Relaxed structures: P63/mmc TaS2(0001) on Fd-3m Si(111)

4 cells of TaS2(0001) on 3 of Si(111), with [2-1-10] along [1-21]; the film is strained by +0.1% and +0.1% in the plane and −0.1% along its normal. The learned potential PET-MAD placed the film on the substrate, for up to three pairs of terminations. DFT then relaxed up to 6 Å on each side of the interface, with the rest of the substrate held and the rest of the film rigid, and the same atoms of each slab alone.

The interface (3 H, 16 S, 48 Si and 8 Ta atoms), relaxed in r2SCAN+rVV10:
75
Lattice="0 6.6516 0 -5.7604 -3.3258 0 0 0 50.4" pbc="T T F"
H -3.829 0.006 7.481
H -5.749 3.332 7.481
H -1.909 3.332 7.481
Si -3.832 0.004 8.975
Si -5.752 3.33 8.975
Si -1.911 3.33 8.975
Si -5.753 1.111 9.731
Si -1.913 1.111 9.731
Si -3.833 4.437 9.731
Si -5.751 1.112 12.08
Si -1.911 1.112 12.08
Si -3.831 4.438 12.08
Si -5.751 -1.106 12.86
Si -3.831 2.22 12.86
Si -1.911 5.546 12.86
Si -1.92 -1.109 15.207
Si -3.84 2.217 15.207
Si 0 2.217 15.207
Si -3.84 0 15.991
Si 0 0 15.991
Si -1.92 3.326 15.991
Si -3.84 0 18.342
Si 0 0 18.342
Si -1.92 3.326 18.342
Si -3.84 -2.217 19.126
Si -1.92 1.109 19.126
Si 0 4.434 19.126
Si -3.84 -2.217 21.478
Si -1.92 1.109 21.478
Si 0 4.434 21.478
Si -1.92 -1.109 22.262
Si -3.84 2.217 22.262
Si 0 2.217 22.262
Si -1.92 -1.109 24.613
Si -3.84 2.217 24.613
Si 0 2.217 24.613
Si -3.84 0 25.397
Si 0 0 25.397
Si -1.92 3.326 25.397
Si -3.792 0.03 27.754
Si -0.055 0.03 27.754
Si -1.922 3.265 27.754
Si -3.843 -2.217 28.424
Si -0.003 4.435 28.429
Si -1.923 1.108 28.762
Si -3.844 -2.216 30.739
Si -0.004 4.436 30.75
Si -1.924 1.11 31.37
Si -5.626 -1.033 31.641
Si -3.978 2.302 31.641
Si -1.93 5.388 31.641
S -4.869 -0.607 33.715
S -4.729 2.744 33.715
S -1.941 4.516 33.715
S -1.926 1.109 33.855
Ta -3.846 -2.216 35.295
Ta -0.944 -0.544 35.342
Ta -3.849 1.085 35.34
Ta -0.985 2.788 35.342
S -4.821 -0.576 36.834
S -4.779 2.771 36.834
S -1.938 4.46 36.835
S -1.926 1.11 36.885
S -2.888 -0.553 39.788
S -0.008 1.109 39.788
S -2.888 2.772 39.788
S -0.008 4.435 39.788
Ta -3.85 -2.219 41.331
Ta -0.97 -0.556 41.331
Ta -3.85 1.107 41.331
Ta -0.97 2.77 41.331
S -2.891 -0.554 42.891
S -0.011 1.109 42.891
S -2.891 2.772 42.891
S -0.011 4.434 42.891

The strained slab of P63/mmc TaS2(0001) alone (16 S and 8 Ta atoms), relaxed in r2SCAN+rVV10:
24
Lattice="0 6.6516 0 -5.7604 -3.3258 0 0 0 22.4" pbc="T T F"
S -4.796 -0.545 6.605
S -1.916 1.118 6.606
S -4.796 2.781 6.605
S -1.916 4.444 6.606
Ta -3.839 -2.212 8.162
Ta -0.957 -0.549 8.162
Ta -3.839 1.114 8.162
Ta -0.958 2.777 8.162
S -4.796 -0.546 9.711
S -1.917 1.116 9.711
S -4.796 2.779 9.711
S -1.916 4.442 9.711
S -2.89 -0.546 12.683
S -0.009 1.116 12.683
S -2.89 2.779 12.683
S -0.009 4.442 12.683
Ta -3.851 -2.212 14.226
Ta -0.971 -0.549 14.226
Ta -3.851 1.114 14.226
Ta -0.971 2.776 14.226
S -2.892 -0.547 15.786
S -0.012 1.116 15.786
S -2.892 2.778 15.786
S -0.012 4.441 15.786
